Relaxed surfaces of NaSnAlP2 (R3m)

Miller indices refer to the conventional cell with roughly a = 3.9 Å, c = 27.0 Å. A slab's termination, or an adsorbate's site, needn't be the most stable one. Unless it was free, the lattice is the bulk crystal's, which may come from another functional.

A (0001) slab (2 Al, 2 Na, 4 P and 2 Sn atoms), relaxed in r2SCAN+rVV10 with the first 4 atoms held:
10
Lattice="3.866 0 0 -1.933 3.348 0 0 0 30.2085" pbc="T T F"
P 1.933 1.116 12.503
Sn 0 0 13.766
Na 0 2.232 16.442
P 1.933 1.116 18.343
Na 0 0 7.453
P 0 2.232 9.293
Al 1.933 1.116 10.14
Al 0 0 19.176
P 0 0 21.534
Sn 0 2.232 22.823

A (11-20) slab (6 Al, 6 Na, 12 P and 6 Sn atoms), relaxed in r2SCAN+rVV10:
30
Lattice="6.6961 0 0 2.232 9.0323 0 0 0 24.4849" pbc="T T F"
P 4.383 5.219 7.15
Na 0.109 0.101 7.346
P 2.233 1.943 7.35
Sn 6.538 6.407 7.631
Al 4.131 3.029 7.919
Na 3.348 0.133 9.282
P 5.635 1.94 9.335
Al 1.21 2.682 9.293
P 7.868 5.064 9.322
Sn 3.401 6.382 9.278
Na 0.042 0.016 11.275
P 2.277 1.904 11.284
Al 4.509 2.711 11.303
P 4.502 5.103 11.255
Sn 6.729 6.379 11.284
Na 3.39 0.016 13.21
P 5.625 1.904 13.201
Al 1.161 2.711 13.182
P 7.85 5.103 13.23
Sn 3.381 6.379 13.2
P 2.287 1.94 15.15
Na 6.696 0.133 15.203
Al 4.558 2.682 15.192
P 4.52 5.064 15.162
Sn 6.749 6.382 15.207
Al 0.783 3.029 16.566
Sn 3.19 6.407 16.854
Na 3.457 0.101 17.139
P 5.581 1.943 17.135
P 7.731 5.219 17.335

A (0001) slab (4 Al, 4 Na, 8 P and 4 Sn atoms), relaxed in r2SCAN+rVV10 with the first 10 atoms held:
20
Lattice="3.866 0 0 0 6.6961 0 0 0 32.8845" pbc="T T F"
P 1.933 1.116 12.503
P 0 4.464 12.503
Sn 0 0 13.766
Sn 1.933 3.348 13.766
Na 0 2.232 16.442
Na 1.933 5.58 16.442
P 1.933 1.116 18.343
P 0 4.464 18.343
Al 0 0 19.154
Al 1.933 3.348 19.154
Na 0 6.677 7.666
P 0 2.22 9.304
P 1.933 5.584 9.343
Al 1.933 1.145 10.117
Al 0 4.426 10.078
P 0 6.666 21.534
P 1.933 3.368 21.576
Sn 0 2.207 22.761
Sn 1.933 5.594 22.85
Na 1.933 1.166 25.061

A (10-11) slab (10 Al, 10 Na, 20 P and 10 Sn atoms), relaxed in r2SCAN+rVV10 with the first 24 atoms held:
50
Lattice="7.7319 0 0 -1.933 9.101 0 0 0 31.4338" pbc="T T F"
P 0 2.488 12.387
P 3.866 2.488 12.387
P 1.933 5.794 13.103
P 5.799 5.794 13.103
Al 1.933 3.431 13.395
Al 5.799 3.431 13.395
Sn 0 7.184 14.056
Sn 3.866 7.184 14.056
Na 0 0.876 14.835
Na 3.866 0.876 14.835
P 1.933 2.899 15.71
P 5.799 2.899 15.71
P 0 6.204 16.426
P 3.866 6.204 16.426
Al 0 3.842 16.718
Al 3.866 3.842 16.718
Sn 1.933 7.595 17.378
Sn 5.799 7.595 17.378
Na 1.933 1.287 18.158
Na 5.799 1.287 18.158
P 0 3.309 19.032
P 3.866 3.309 19.032
P 1.933 6.615 19.748
P 5.799 6.615 19.748
Sn 0 3.762 7.47
Na 3.877 0.354 8.427
Na -0.012 0.139 8.614
P 1.847 2.276 8.964
P 5.886 2.286 8.969
P 3.867 5.554 9.424
P 0.005 5.404 9.628
Al 3.863 3.274 10.001
Al 0.005 3.104 10.228
Sn 1.975 6.734 10.624
Sn 5.762 6.708 10.646
Na 1.94 0.475 11.497
Na 5.793 0.513 11.507
Al 5.804 4.247 20.001
Al 1.928 4.264 19.982
Sn -0.008 7.987 20.779
Sn 3.875 7.974 20.793
Na 3.868 1.793 21.468
Na -0.007 1.637 21.618
P 1.919 3.766 22.34
P 5.808 3.759 22.342
Al 0.004 5.033 22.694
Al 3.855 5.002 22.711
P -0.225 7.217 23.274
P 4.091 7.188 23.285
Sn 1.941 8.481 23.448

A (11-26) slab (12 Al, 12 Na, 24 P and 12 Sn atoms), relaxed in r2SCAN+rVV10 with the first 22 atoms held:
60
Lattice="10.0752 0 0 -2.9668 13.0593 0 0 0 25.4823" pbc="T T F"
P 1.154 2.551 10.964
P -0.329 9.081 10.964
Sn 2.781 0.632 11.461
P 7.873 0.644 11.485
Sn 1.298 7.161 11.461
P 6.389 7.174 11.485
Al 7.612 5.163 11.804
Al 6.128 11.692 11.804
Na 4.191 5.53 12.514
Na 2.708 12.06 12.514
P -0.329 5.647 12.741
P -1.813 12.177 12.741
Sn 1.298 3.728 13.238
Sn -0.186 10.258 13.238
P 6.389 3.74 13.262
P 4.906 10.27 13.262
Al 7.612 1.729 13.581
Al 6.128 8.259 13.581
Na 4.191 2.097 14.291
Na 2.708 8.626 14.291
P -0.329 2.214 14.518
P -1.813 8.744 14.518
Sn 0.507 8.179 7.245
P 1.289 2.419 7.333
Sn 3.581 1.328 7.571
P 9.736 1.109 8.027
P 8.106 7.572 7.952
Na 5.824 5.88 8.784
Al -0.978 5.754 8.926
Na 4.173 12.302 8.94
P 1.294 6.145 9.019
Al -2.37 12.281 8.957
P -0.075 12.419 9.103
Sn 2.561 3.829 9.275
Sn 1.325 10.206 9.372
P 7.811 4.036 9.702
P 6.359 10.591 9.696
Al 7.635 8.586 10.028
Al 9.094 2.091 10.091
Na 5.624 2.461 10.78
Na 4.144 8.988 10.789
P 6.233 0.283 14.863
Sn 1.212 0.278 15.06
Sn -0.271 6.692 15.137
P 4.995 6.794 15.109
Al 4.496 11.397 15.338
Al 6.306 4.744 15.483
Na 1.187 11.737 15.874
Na 2.907 5.099 16.055
P 6.431 12.243 16.433
Al 5.133 8.656 16.546
P 8.282 5.275 16.648
Al 6.686 1.603 16.715
P 3.281 9.979 16.792
Sn -0.221 3.22 16.867
P 5.12 3.276 16.945
Sn 7.65 9.761 16.982
Na 0.786 8.698 17.442
Na 2.699 2.077 17.689
P 8.682 0.87 17.804

A (0001) slab (8 Al, 8 Na, 16 P and 8 Sn atoms), relaxed in r2SCAN+rVV10 with the first 20 atoms held:
40
Lattice="7.7319 0 0 -3.866 6.6961 0 0 0 32.8845" pbc="T T F"
P 1.933 1.116 12.503
P 5.799 1.116 12.503
P 0 4.464 12.503
P 3.866 4.464 12.503
Sn 0 0 13.766
Sn 3.866 0 13.766
Sn -1.933 3.348 13.766
Sn 1.933 3.348 13.766
Na 0 2.232 16.442
Na 3.866 2.232 16.442
Na -1.933 5.58 16.442
Na 1.933 5.58 16.442
P 1.933 1.116 18.343
P 5.799 1.116 18.343
P 0 4.464 18.343
P 3.866 4.464 18.343
Al 0 0 19.154
Al 3.866 0 19.154
Al -1.933 3.348 19.154
Al 1.933 3.348 19.154
Na 0 0 7.638
Na 3.866 0 7.638
Na 1.933 3.348 7.638
P 0.006 2.229 9.296
P 3.86 2.229 9.296
P -1.933 5.587 9.296
P 1.933 5.58 9.326
Al 5.799 1.151 10.127
Al -0.03 4.447 10.127
Al 3.896 4.447 10.127
Al 1.933 1.116 10.157
P 1.933 3.372 21.507
P 0.02 6.684 21.507
P 3.846 6.684 21.507
P -1.933 3.348 21.554
Sn 0.016 2.223 22.784
Sn 3.85 2.223 22.784
Sn -1.933 5.599 22.784
Sn 1.933 5.58 22.868
Na 1.933 1.116 25.024
